Relaxed structures from a DFT study of an O vacancy in amorphous InGaZnO4 of low density (4.75 g/cm³)

They can include metastable forms and reference structures, such as a clean host or a free molecule. Learned potentials proposed many of the starting structures, and made any amorphous part.

A periodic cell (Ga24In24O95Zn24, charge +2), relaxed in r2SCAN:
167
Lattice="13.7735 0 0 0 13.7735 0 0 0 13.7735" pbc="T T T"
O 1.005 12.25 0
O 8.673 8.479 0.065
O 3.506 9.747 0.095
Zn 12.851 12.191 0.248
Ga 13.2 1.574 0.279
O 2.56 7.038 0.324
O 5.741 7.806 0.433
O 8.597 2.212 0.507
O 5.446 2.822 0.595
O 9.832 5.391 0.624
Ga 1.946 10.748 0.582
Ga 2.597 5.211 0.686
In 10.61 9.01 0.722
Zn 4.735 1.054 0.821
Zn 6.959 12.75 0.835
O 12.116 0.105 0.939
Ga 7.513 7.204 0.868
O 3.01 0.301 0.983
O 6.79 10.901 0.979
O 12.309 4.898 1.368
O 7.227 5.41 1.52
In 4.061 7.689 1.624
O 8.887 13.458 1.617
O 13.608 2.263 1.904
O 4.053 5.378 1.917
Zn 5.591 4.2 1.965
O 6.1 0.32 2.11
Ga 10.852 5.812 2.098
O 1.497 4.755 2.157
O 10.988 7.6 2.301
O 2.368 11.376 2.263
In 7.925 1.453 2.389
Ga 13.603 4.069 2.357
O 10.362 10.229 2.451
O 7.605 8.086 2.64
Zn 6.92 9.935 2.631
Zn 12.852 0.774 2.914
O 4.943 9.546 2.885
In 9.432 11.933 2.926
In 2.391 13.572 2.875
O 7.03 3.19 3.113
Zn 8.084 4.859 3.238
Ga 3.763 10.898 3.319
O 9.991 4.98 3.531
O 3.186 7.514 3.477
O 3.705 1.41 3.634
Zn 10.12 8.654 3.567
In 2.675 5.51 3.706
O 0.565 13.662 3.742
Ga 5.243 0.37 3.765
O 4.158 12.62 3.933
O 7.823 11.045 4.024
O 12.988 4.177 4.069
O 9.463 2.099 4.246
Ga 7.553 7.554 4.416
O 6.984 5.864 4.537
O 6.847 0.63 4.625
In 11.083 3.564 4.582
O 3.996 4.144 4.63
O 12.09 1.207 4.659
In 4.401 8.574 4.779
O 9.671 12.936 4.76
Zn 7.638 2.486 4.938
Ga 3.25 2.515 5.084
O 9.107 8.325 5.071
O 3.338 10.314 5.053
Ga 10.391 0.748 5.22
Zn 7.697 12.804 5.167
O 1.434 2.536 5.419
O 1.469 5.709 5.407
O 6.468 8.684 5.585
In 0.336 0.735 5.682
In 5.535 4.952 5.77
Zn 3.266 11.963 5.949
In 0.209 4.182 6.004
In 8.199 9.994 5.968
O 4.429 6.989 6.077
O 6.77 3.375 6.247
O 1.961 13.358 6.35
O 4.106 1.678 6.473
O 11.908 3.734 6.493
Zn 2.703 6.36 6.683
O 7.381 11.79 6.749
O 10.249 1.334 6.989
Zn 5.815 2.096 7.264
O 4.338 12.735 7.408
Ga 3.165 0.44 7.471
O 13.313 1.413 7.536
In 5.868 7.718 7.481
Ga 11.7 2.323 7.68
O 3.523 4.772 7.668
O 6.048 5.562 7.688
O 9.325 9.865 7.714
O 6.921 0.587 7.759
Ga 6.102 12.723 7.841
Zn 8.77 0.809 8.108
O 0.637 4.162 8.188
O 2.161 7.064 8.421
O 7.699 7.478 8.391
Zn 0.84 2.159 8.82
Ga 2.116 5.121 8.913
Ga 7.407 5.739 8.942
O 4.955 8.945 8.851
In 8.647 11.377 8.911
O 2.475 1.177 8.975
O 5.677 2.944 9.016
Ga 4.84 4.591 9.051
Zn 9.106 8.501 9.127
O 9.566 13.13 9.244
O 12.595 6.684 9.285
O 6.62 11.796 9.305
O 11.445 2.951 9.431
O 8.876 4.944 9.514
Zn 3.42 8.133 9.617
In 0.544 7.763 9.746
In 13.067 4.686 9.884
O 8.454 1.706 9.979
Ga 6.554 1.909 10.213
Zn 9.63 3.326 10.187
O 3.318 4.357 10.182
O 5.982 5.646 10.18
In 6.122 10.02 10.23
O 5.423 0.442 10.44
O 8.309 9.918 10.403
O 1.176 5.772 10.531
Zn 3.506 1.098 10.56
O 0.169 2.77 10.626
O 1.988 9.016 10.574
Ga 9.442 0.245 10.821
O 9.598 7.538 10.803
O 12.982 8.925 10.976
Zn 12.288 1.896 11.067
In 11.63 7.305 11.126
Zn 8.922 5.758 11.312
O 3.651 7.104 11.383
O 11.085 0.548 11.572
O 12.047 5.303 11.585
Ga 2.792 5.398 11.628
O 6.334 8.611 11.78
O 5.375 11.195 11.822
Ga 5.055 12.984 11.806
O 3.203 13.249 11.826
O 6.528 2.794 11.878
In 5.642 6.593 12.038
Zn 8.386 8.678 11.95
O 3.44 2.225 12.129
Zn 1.558 2.806 12.067
O 9.53 3.989 12.068
O 8.643 0.039 12.459
In 2.401 8.439 12.53
Ga 4.86 3.252 12.653
O 7.565 6.089 12.739
O 4.399 5.017 12.781
Ga 12.973 9.375 12.758
O 0.772 1.18 12.916
Zn 7.267 1.345 12.948
O 1.785 4.518 12.97
O 11.807 2.43 13.223
O 11.802 7.963 13.169
Ga 2.095 13.674 13.202
In 11.335 4.475 13.266
O 5.888 13.747 13.29
In 5.619 9.856 13.416
In 10.252 0.824 13.619
O 0.854 9.454 13.573
O 11.916 10.642 13.613
In 8.169 4.264 13.711

A periodic cell (Ga24In24O95Zn24, charge +2), relaxed in HSE06:
167
Lattice="13.7735 0 0 0 13.7735 0 0 0 13.7735" pbc="T T T"
O 8.675 8.47 0.054
O 3.478 9.757 0.07
Zn 12.796 12.193 0.155
Ga 13.126 1.527 0.284
O 2.548 7.051 0.344
O 8.573 2.211 0.427
O 5.718 7.811 0.434
O 5.465 2.793 0.569
O 9.842 5.358 0.649
Ga 1.912 10.727 0.591
O 12.001 0.08 0.72
Zn 4.682 1.035 0.746
Ga 2.522 5.239 0.733
In 10.596 9.055 0.7
Zn 6.925 12.707 0.814
Ga 7.487 7.239 0.865
O 2.965 0.284 0.982
O 6.724 10.865 0.954
O 12.315 4.983 1.384
O 7.222 5.424 1.47
In 4.062 7.66 1.629
O 8.752 13.44 1.63
O 13.521 2.304 1.882
Zn 5.592 4.228 1.863
O 4.015 5.351 1.913
O 5.978 0.28 2.072
Ga 10.85 5.893 2.088
In 7.749 1.431 2.226
O 1.453 4.773 2.206
O 10.991 7.674 2.279
O 2.352 11.355 2.266
Ga 13.549 4.111 2.383
O 10.367 10.307 2.421
O 7.574 8.095 2.629
Zn 6.897 9.956 2.631
O 4.918 9.547 2.914
In 9.444 11.998 2.941
In 2.425 13.551 2.881
O 7.114 3.189 3.05
Zn 13.084 1.083 3.219
Zn 8.095 4.891 3.186
Ga 3.728 10.885 3.347
O 3.215 7.474 3.48
O 9.986 5.146 3.565
Zn 10.165 8.751 3.564
O 3.701 1.403 3.664
In 2.671 5.492 3.737
Ga 5.222 0.351 3.767
O 0.685 13.71 3.844
O 4.143 12.6 3.949
O 7.855 11.056 4.009
O 12.964 4.069 4.108
O 9.632 2.248 4.434
Ga 7.574 7.566 4.4
O 6.865 0.634 4.533
O 6.998 5.874 4.505
In 11.015 3.808 4.729
O 3.962 4.13 4.678
O 9.669 13.048 4.735
In 4.403 8.56 4.778
O 12.228 1.023 4.899
Zn 7.718 2.464 4.865
O 9.116 8.363 5.034
Ga 3.24 2.481 5.125
O 3.316 10.277 5.075
Zn 7.72 12.832 5.152
Ga 10.466 0.801 5.298
O 1.454 5.677 5.42
O 1.432 2.473 5.505
O 6.473 8.669 5.576
In 5.567 4.936 5.713
In 0.376 0.636 5.863
In 8.182 10.002 5.946
In 0.24 4.134 6.049
O 6.749 3.328 6.138
O 4.426 6.986 6.07
Zn 3.235 11.873 6.053
O 4.098 1.615 6.493
O 1.944 13.245 6.521
O 11.944 3.78 6.572
Zn 2.698 6.356 6.691
O 7.366 11.787 6.7
O 10.297 1.331 7.081
Zn 5.832 2.083 7.218
O 4.356 12.686 7.448
Ga 3.194 0.389 7.536
In 5.868 7.687 7.464
O 6.05 5.529 7.628
O 6.929 0.567 7.735
O 13.336 1.426 7.654
Ga 11.733 2.34 7.737
O 3.504 4.791 7.693
O 9.313 9.86 7.681
Ga 6.128 12.695 7.829
Zn 8.774 0.79 8.106
O 0.655 4.176 8.226
O 7.72 7.43 8.307
O 2.151 7.08 8.426
Zn 0.881 2.181 8.891
Ga 2.122 5.143 8.946
Ga 7.407 5.705 8.874
O 4.983 8.905 8.853
In 8.671 11.334 8.917
O 2.501 1.171 9.007
O 5.692 2.943 8.971
Ga 4.834 4.578 9.03
Zn 9.099 8.464 9.077
O 9.556 13.089 9.23
O 12.615 6.686 9.296
O 6.654 11.754 9.276
O 11.47 3.014 9.463
O 8.854 4.909 9.477
Zn 3.417 8.14 9.621
In 0.549 7.769 9.752
In 13.093 4.707 9.912
O 8.445 1.69 9.963
O 5.978 5.675 10.108
Ga 6.539 1.888 10.166
Zn 9.628 3.315 10.182
O 3.335 4.366 10.195
In 6.129 10.003 10.218
O 5.415 0.421 10.427
O 8.303 9.872 10.371
Zn 3.503 1.088 10.602
O 1.202 5.797 10.556
O 1.986 9.011 10.587
O 0.2 2.807 10.672
Ga 9.441 0.23 10.781
O 9.613 7.523 10.764
O 12.984 8.916 10.975
Zn 12.3 1.951 11.066
In 11.633 7.311 11.116
Zn 8.923 5.751 11.258
O 3.659 7.118 11.407
O 11.066 0.614 11.501
O 12.083 5.336 11.609
Ga 2.832 5.402 11.647
O 6.516 2.767 11.826
O 6.332 8.608 11.777
O 5.353 11.173 11.786
Ga 5.037 12.958 11.787
Zn 8.39 8.643 11.932
O 3.19 13.244 11.85
In 5.664 6.585 11.98
Zn 1.56 2.803 12.137
O 9.554 4.019 12.055
O 3.448 2.224 12.159
O 8.659 0.016 12.42
In 2.391 8.438 12.535
Ga 4.881 3.251 12.629
O 4.465 5.017 12.739
O 7.572 6.085 12.692
Ga 12.963 9.346 12.758
Zn 7.261 1.311 12.867
O 0.758 1.183 12.972
O 1.826 4.532 12.99
O 11.812 2.483 13.2
O 11.764 7.961 13.156
Ga 2.049 13.642 13.21
In 11.356 4.512 13.272
O 5.887 13.724 13.256
In 5.572 9.841 13.389
In 10.249 0.874 13.519
O 0.835 9.421 13.584
O 11.888 10.617 13.564
In 8.197 4.285 13.675
O 0.972 12.21 13.75

A periodic cell (Ga24In24O95Zn24, charge +2), relaxed in r2SCAN:
167
Lattice="13.7735 0 0 0 13.7735 0 0 0 13.7735" pbc="T T T"
O 8.67 8.498 0.045
O 3.509 9.74 0.073
Zn 12.868 12.189 0.24
Ga 13.214 1.576 0.293
O 2.559 7.041 0.312
O 5.743 7.801 0.411
O 8.561 2.235 0.471
O 5.426 2.861 0.591
O 9.835 5.395 0.623
Ga 1.951 10.737 0.57
Ga 2.582 5.219 0.688
In 10.608 9.041 0.702
Zn 4.67 1.138 0.797
Ga 7.521 7.215 0.849
Zn 6.577 12.682 0.806
O 6.772 10.88 0.946
O 12.182 0.091 0.957
O 3.013 0.268 0.952
O 12.314 4.913 1.375
O 7.229 5.428 1.504
In 4.065 7.689 1.609
O 9.175 13.638 1.708
O 13.621 2.268 1.92
O 4.05 5.392 1.907
Zn 5.602 4.229 1.959
O 6.098 0.333 2.05
Ga 10.859 5.843 2.088
O 1.491 4.766 2.16
O 2.378 11.364 2.248
O 10.991 7.633 2.279
In 7.939 1.454 2.359
Ga 13.597 4.07 2.368
O 10.357 10.267 2.426
O 7.616 8.1 2.62
Zn 6.942 9.951 2.628
Zn 12.859 0.748 2.909
O 4.96 9.553 2.874
In 9.49 12.001 2.932
In 2.404 13.566 2.854
O 7.061 3.197 3.088
Zn 8.1 4.874 3.214
Ga 3.774 10.9 3.309
O 9.997 5.038 3.537
O 3.191 7.527 3.465
Zn 10.122 8.693 3.54
O 3.726 1.422 3.59
Ga 5.26 0.382 3.732
In 2.676 5.522 3.703
O 0.593 13.653 3.731
O 4.186 12.628 3.888
O 7.854 11.084 3.983
O 12.991 4.185 4.083
O 9.518 2.152 4.304
Ga 7.569 7.563 4.396
O 6.894 0.646 4.534
O 6.99 5.875 4.514
In 11.075 3.631 4.613
O 4.006 4.151 4.608
O 12.134 1.159 4.675
In 4.416 8.578 4.764
O 9.688 12.955 4.803
Zn 7.676 2.506 4.918
O 9.118 8.346 5.047
O 3.356 10.323 5.045
Ga 3.267 2.515 5.055
Ga 10.426 0.768 5.241
Zn 7.718 12.836 5.168
O 1.456 2.531 5.41
O 1.479 5.709 5.406
O 6.481 8.693 5.564
In 0.345 0.73 5.672
In 5.544 4.958 5.748
In 8.21 10.016 5.937
In 0.228 4.172 6.008
Zn 3.261 11.949 5.967
O 4.44 6.994 6.064
O 6.77 3.376 6.215
O 1.972 13.355 6.345
O 4.139 1.662 6.428
O 11.926 3.747 6.514
Zn 2.716 6.363 6.676
O 7.363 11.786 6.714
O 10.276 1.334 7.017
Zn 5.837 2.096 7.245
Ga 3.182 0.453 7.448
O 4.345 12.738 7.405
O 13.332 1.421 7.533
In 5.887 7.722 7.463
O 6.957 0.581 7.693
Ga 11.72 2.328 7.695
O 3.535 4.771 7.656
O 6.062 5.565 7.666
O 9.328 9.879 7.692
Ga 6.114 12.729 7.821
Zn 8.792 0.808 8.125
O 0.651 4.162 8.191
O 2.174 7.062 8.414
O 7.719 7.474 8.366
Zn 0.846 2.16 8.82
O 4.968 8.949 8.831
O 2.499 1.211 8.942
Ga 2.131 5.118 8.908
Ga 7.425 5.735 8.916
In 8.668 11.384 8.903
O 5.7 2.947 8.994
Ga 4.855 4.592 9.032
Zn 9.118 8.506 9.101
O 12.605 6.671 9.284
O 6.639 11.811 9.289
O 9.578 13.132 9.27
O 11.46 2.949 9.447
O 8.887 4.933 9.494
Zn 3.432 8.138 9.602
In 0.553 7.755 9.735
In 13.079 4.677 9.892
O 8.457 1.699 9.989
Ga 6.56 1.917 10.209
Zn 9.639 3.32 10.188
O 3.339 4.355 10.173
O 6.001 5.645 10.157
In 6.134 10.031 10.204
O 5.416 0.45 10.386
O 8.318 9.918 10.382
Zn 3.507 1.139 10.536
O 1.194 5.77 10.527
O 0.174 2.76 10.632
O 1.995 9.018 10.556
O 9.611 7.541 10.778
Ga 9.445 0.24 10.856
O 12.995 8.915 10.967
Zn 12.288 1.89 11.095
In 11.64 7.296 11.122
Zn 8.935 5.762 11.289
O 3.663 7.111 11.367
O 11.085 0.544 11.613
O 12.079 5.304 11.602
Ga 2.81 5.4 11.619
O 6.343 8.612 11.746
Ga 5.017 12.989 11.736
O 5.376 11.206 11.801
O 3.17 13.258 11.761
O 6.529 2.787 11.874
Zn 8.401 8.678 11.927
In 5.657 6.594 12.01
O 3.451 2.227 12.13
Zn 1.563 2.806 12.07
O 9.545 4.008 12.055
O 8.636 0.021 12.483
In 2.395 8.432 12.511
Ga 4.869 3.269 12.634
O 7.579 6.101 12.72
Ga 12.977 9.373 12.746
O 4.418 5.031 12.756
O 0.779 1.184 12.918
Zn 7.264 1.324 12.947
O 1.804 4.517 12.963
O 5.794 0.021 13.232
O 11.792 7.973 13.156
Ga 2.09 13.661 13.166
O 11.803 2.424 13.257
In 11.341 4.469 13.272
In 5.608 9.825 13.372
O 0.856 9.441 13.568
O 11.926 10.649 13.593
In 10.248 0.796 13.683
In 8.173 4.274 13.693
O 1.02 12.229 13.737

A periodic cell (Ga24In24O95Zn24, charge +2), relaxed in HSE06:
167
Lattice="13.7735 0 0 0 13.7735 0 0 0 13.7735" pbc="T T T"
O 3.485 9.757 0.031
O 8.681 8.491 0.053
Zn 12.85 12.193 0.231
Ga 13.191 1.573 0.334
O 2.546 7.054 0.33
O 8.534 2.26 0.419
O 5.727 7.815 0.422
O 5.428 2.849 0.552
O 9.858 5.38 0.648
Ga 1.93 10.722 0.567
Zn 4.64 1.135 0.724
Ga 2.501 5.244 0.735
In 10.607 9.073 0.704
Zn 6.507 12.656 0.754
O 2.995 0.255 0.938
Ga 7.499 7.26 0.87
O 6.711 10.863 0.915
O 12.176 0.084 0.971
O 12.32 4.942 1.406
O 7.228 5.454 1.467
In 4.071 7.643 1.616
O 9.194 13.699 1.731
Zn 5.601 4.254 1.867
O 4.012 5.372 1.898
O 6.051 0.317 1.998
O 13.587 2.277 1.956
Ga 10.874 5.893 2.093
O 1.446 4.788 2.211
O 2.359 11.342 2.243
In 7.846 1.451 2.252
O 10.998 7.682 2.278
Ga 13.558 4.068 2.424
O 10.397 10.333 2.417
O 7.587 8.121 2.623
Zn 6.918 9.98 2.62
In 2.426 13.558 2.841
O 4.939 9.56 2.899
In 9.524 12.056 2.941
Zn 12.899 0.734 2.961
O 7.121 3.208 3.036
Zn 8.106 4.909 3.18
Ga 3.745 10.896 3.32
O 3.224 7.496 3.471
O 3.724 1.423 3.603
O 9.993 5.15 3.563
Zn 10.19 8.775 3.56
Ga 5.248 0.378 3.698
In 2.661 5.518 3.734
O 0.658 13.654 3.749
O 4.186 12.625 3.839
O 7.887 11.107 3.938
O 12.962 4.176 4.14
O 9.625 2.256 4.443
Ga 7.591 7.592 4.395
O 6.897 0.663 4.451
O 7.015 5.901 4.502
O 3.981 4.157 4.641
O 12.203 0.998 4.748
In 11.027 3.802 4.72
In 4.419 8.583 4.764
O 9.678 13.024 4.791
Zn 7.724 2.502 4.86
O 9.125 8.411 5.026
Ga 3.263 2.504 5.073
O 3.342 10.313 5.057
Zn 7.716 12.858 5.117
Ga 10.475 0.8 5.288
O 1.454 2.509 5.445
O 1.469 5.695 5.431
O 6.487 8.693 5.564
In 0.36 0.691 5.709
In 5.573 4.958 5.697
In 8.183 10.049 5.926
In 0.242 4.149 6.046
O 6.745 3.345 6.131
O 4.438 7.012 6.063
Zn 3.213 11.886 6.053
O 4.126 1.638 6.442
O 1.95 13.309 6.415
O 11.939 3.77 6.575
O 7.277 11.79 6.615
Zn 2.718 6.371 6.691
O 10.314 1.304 7.08
Zn 5.854 2.081 7.208
O 4.342 12.716 7.433
Ga 3.183 0.429 7.469
In 5.892 7.703 7.451
O 13.347 1.433 7.56
O 6.064 5.545 7.612
O 6.966 0.564 7.713
Ga 11.738 2.325 7.732
O 3.52 4.796 7.681
O 9.294 9.901 7.681
Ga 6.124 12.705 7.802
Zn 8.81 0.771 8.152
O 0.658 4.169 8.226
O 7.744 7.432 8.294
O 2.154 7.073 8.425
Zn 0.856 2.165 8.844
O 4.993 8.909 8.842
Ga 2.133 5.132 8.934
Ga 7.429 5.703 8.852
O 2.497 1.199 8.95
O 5.719 2.947 8.957
Ga 4.853 4.58 9.012
In 8.709 11.352 8.967
Zn 9.111 8.476 9.068
O 6.677 11.753 9.237
O 12.616 6.653 9.316
O 9.594 13.098 9.315
O 11.472 2.946 9.482
O 8.867 4.893 9.462
Zn 3.421 8.144 9.606
In 0.548 7.751 9.746
In 13.106 4.68 9.936
O 8.461 1.665 10.007
O 6.001 5.672 10.088
Ga 6.548 1.878 10.158
Zn 9.634 3.302 10.191
O 3.354 4.365 10.181
In 6.143 10.013 10.196
O 5.398 0.419 10.35
O 8.317 9.873 10.38
Zn 3.496 1.123 10.543
O 1.215 5.78 10.551
O 1.981 9.006 10.568
O 0.184 2.766 10.663
O 9.63 7.522 10.753
Ga 9.467 0.227 10.884
O 12.983 8.905 10.964
Zn 12.299 1.883 11.096
In 11.645 7.287 11.138
Zn 8.936 5.748 11.239
O 3.67 7.127 11.389
O 11.095 0.553 11.645
O 12.123 5.315 11.649
Ga 2.848 5.406 11.635
O 6.342 8.608 11.749
Ga 4.99 12.968 11.703
O 6.508 2.749 11.812
O 5.364 11.191 11.764
O 3.149 13.252 11.763
Zn 8.409 8.631 11.928
O 9.573 4.032 12.049
In 5.68 6.585 11.952
O 3.453 2.222 12.129
Zn 1.567 2.805 12.11
O 8.66 0.009 12.507
In 2.383 8.43 12.516
Ga 4.881 3.267 12.593
O 4.479 5.031 12.705
O 7.588 6.097 12.672
Ga 12.964 9.375 12.738
Zn 7.267 1.318 12.889
O 0.764 1.193 12.963
O 1.845 4.524 12.979
O 5.783 0.015 13.179
O 11.767 7.994 13.152
Ga 2.058 13.644 13.164
O 11.777 2.431 13.317
In 11.359 4.475 13.295
In 5.565 9.811 13.344
O 0.837 9.425 13.566
O 11.91 10.653 13.569
In 10.245 0.814 13.705
In 8.209 4.312 13.675
O 1.004 12.208 13.72

A periodic cell (Ga24In24O95Zn24, charge +2), relaxed in r2SCAN:
167
Lattice="13.7735 0 0 0 13.7735 0 0 0 13.7735" pbc="T T T"
O 8.627 8.455 0.021
O 11.865 10.541 0.018
O 3.463 9.74 0.136
Ga 13.152 1.557 0.212
O 0.895 12.264 0.165
O 2.546 7.02 0.344
O 11.992 0.144 0.353
O 8.638 2.186 0.423
O 5.705 7.716 0.411
O 5.363 2.794 0.529
O 9.87 5.397 0.617
Ga 1.869 10.764 0.633
Ga 2.517 5.196 0.694
In 10.564 8.942 0.708
Ga 7.507 7.137 0.831
Zn 12.581 12.114 0.821
Zn 4.793 1.002 0.92
O 3.038 0.296 1.049
O 6.79 10.869 1.026
Zn 7.047 12.716 1.053
O 12.368 4.882 1.322
O 7.236 5.33 1.497
In 4.018 7.731 1.646
O 8.816 13.379 1.767
O 13.337 2.102 1.944
Zn 5.607 4.162 1.876
O 4.022 5.297 1.862
O 1.478 4.589 2.136
Ga 10.918 5.768 2.096
O 6.154 0.379 2.248
Ga 13.558 3.904 2.326
O 11.086 7.564 2.296
O 9.819 10.068 2.35
O 2.343 11.349 2.317
In 8.067 1.459 2.356
Zn 7.709 9.96 2.417
O 7.657 7.987 2.595
O 11.935 12.497 2.645
O 4.847 9.451 2.797
In 2.391 13.544 2.917
Zn 12.699 0.444 2.976
In 9.964 12.057 2.99
O 7.043 3.14 3.1
Zn 8.109 4.808 3.213
Ga 3.784 10.856 3.301
O 10.015 4.917 3.493
O 3.201 7.392 3.527
Zn 10.121 8.515 3.551
O 3.722 1.398 3.732
In 2.678 5.402 3.661
O 0.626 0.011 3.813
Ga 5.254 0.348 3.861
O 4.161 12.589 3.934
O 12.976 4.22 4.021
O 7.987 11.073 4.057
O 9.419 2.047 4.233
Ga 7.553 7.551 4.389
In 11.109 3.48 4.535
O 6.998 5.848 4.511
O 12.075 1.331 4.731
In 4.465 8.552 4.707
O 3.96 4.177 4.79
Zn 7.566 2.401 4.923
O 9.716 12.938 4.918
O 6.684 0.586 4.97
Zn 7.744 12.771 5.048
Ga 3.237 2.5 5.13
O 9.104 8.28 5.062
O 3.392 10.286 5.071
Ga 10.407 0.764 5.276
O 1.438 5.766 5.346
O 1.43 2.632 5.435
O 6.455 8.652 5.561
In 0.342 0.82 5.691
In 5.614 4.952 5.742
In 0.159 4.245 5.941
In 8.218 10.024 5.887
Zn 3.274 11.989 5.892
O 4.343 6.999 6.135
O 6.842 3.396 6.292
O 1.978 13.402 6.33
O 11.893 3.84 6.46
Zn 2.452 6.824 6.45
O 4.025 1.847 6.648
O 7.407 11.854 6.765
O 10.227 1.459 7.008
Zn 5.817 2.127 7.273
O 4.351 12.777 7.355
Ga 3.154 0.442 7.492
O 13.328 1.545 7.531
In 5.808 7.747 7.469
O 9.289 9.824 7.645
Ga 11.699 2.436 7.65
O 5.798 5.488 7.789
Ga 6.103 12.742 7.819
O 6.834 0.661 8.042
Zn 8.742 0.846 8.035
O 7.745 7.366 8.04
O 0.71 4.322 8.101
O 2.174 7.203 8.295
Ga 7.502 5.704 8.726
Zn 0.868 2.199 8.819
In 8.588 11.356 8.802
Ga 1.924 5.448 8.892
O 4.989 8.942 8.898
O 2.415 1.102 9.005
Zn 9 8.459 9.016
O 5.633 2.896 9.1
O 9.532 13.099 9.098
O 12.634 6.809 9.228
O 6.581 11.797 9.294
O 11.502 3.146 9.368
Ga 5.155 4.597 9.393
O 8.924 4.896 9.367
O 3.388 4.761 9.747
Zn 3.431 8.221 9.665
In 13.01 4.772 9.805
In 0.467 7.952 9.811
O 8.478 1.72 9.903
Ga 6.57 1.704 10.129
Zn 9.65 3.304 10.162
O 6.324 5.738 10.245
O 8.271 9.873 10.309
In 6.101 10.086 10.296
O 5.385 0.33 10.533
O 1.19 5.919 10.544
Zn 3.466 0.951 10.572
O 0.238 2.916 10.551
O 1.984 9.074 10.586
Ga 9.437 0.226 10.661
O 9.51 7.502 10.69
Zn 12.345 2.072 11.008
O 12.885 9.052 10.994
In 11.545 7.394 11.069
Zn 8.805 5.72 11.201
O 11.035 0.79 11.281
O 3.677 7.172 11.392
Ga 2.876 5.427 11.537
O 12.044 5.42 11.498
O 3.445 2.423 11.788
O 6.571 2.646 11.81
O 6.339 8.658 11.815
Zn 8.381 8.68 11.904
O 5.303 11.166 11.906
Zn 1.568 2.832 12.046
O 9.553 4.035 12.005
Ga 5.03 12.956 11.963
O 3.188 13.281 11.982
In 5.687 6.666 12.091
O 8.695 0.005 12.324
O 4.531 4.947 12.419
Ga 4.92 3.159 12.55
In 2.392 8.451 12.569
O 7.594 6.076 12.767
Ga 12.915 9.4 12.816
Zn 7.292 1.224 12.911
O 1.873 4.573 12.882
O 0.872 1.28 12.987
O 11.958 2.598 13.007
O 11.76 7.921 13.118
In 11.39 4.588 13.2
In 10.306 0.967 13.318
Ga 2.01 13.633 13.336
O 5.942 13.671 13.421
In 5.602 9.839 13.516
O 0.829 9.446 13.562
In 8.24 4.241 13.678
